Relaxed point defects in ZnIn2SnAs4 (I-42m)

Each is one defect in a periodic cell, named by the atoms that it adds and removes. Nearby atoms may have rearranged, and its site needn't be the most stable one. Unless it was free, the lattice is the bulk crystal's, which may come from another functional.

Sn in place of one Zn atom (As24In12Sn7Zn5, charge +2), relaxed in r2SCAN:
48
Lattice="2.9911 -8.9732 -6.0067 2.9911 8.9732 -6.0067 8.9732 -2.9911 6.0067" pbc="T T T"
In 6.043 -3.026 -8.969
In 9.017 -0.062 -8.957
In 5.919 3.038 -8.961
As 4.413 -4.408 -7.432
As 7.539 -1.56 -7.411
As 4.422 1.556 -7.422
Sn 6.029 -5.937 -6.054
Sn 2.992 -8.967 -6.002
Zn 8.967 -2.997 -5.999
Sn 5.982 0.004 -5.992
Sn 11.924 0.041 -5.961
Zn 8.954 2.975 -6.028
Sn 6.018 5.944 -5.958
As 7.543 -4.415 -4.557
As 4.422 -1.562 -4.571
As 10.385 -1.561 -4.575
As 7.545 1.562 -4.575
As 4.416 4.405 -4.571
As 4.51 -7.453 -4.476
As 13.435 -4.507 -4.484
In 11.889 2.955 -3.056
In 8.976 -5.977 -3.01
In 5.98 -2.981 -3.006
In 11.914 -2.932 -2.96
In 8.95 -0.006 -3.009
In 3.037 0.058 -3.047
In 5.988 2.977 -3.015
In 8.933 5.91 -3.048
As 10.452 -10.451 -1.527
As 1.504 -1.512 -1.524
As 7.418 -7.404 -1.443
As 10.523 -4.552 -1.437
As 4.554 -4.543 -1.439
As 7.409 -1.437 -1.438
As 4.567 1.427 -1.423
As 10.531 1.409 -1.441
As 7.39 4.548 -1.433
Sn 8.933 2.948 -0.063
Zn 11.964 -5.948 -0.008
Sn 8.968 -2.989 -0.018
Zn 6.008 -0.007 -0.011
Zn 11.965 -0.003 -0.006
As 10.541 -7.391 1.426
As 7.399 -4.558 1.393
As 4.567 -1.423 1.433
As 10.535 -1.434 1.412
As 7.405 1.431 1.437
In 9.037 0.043 2.949
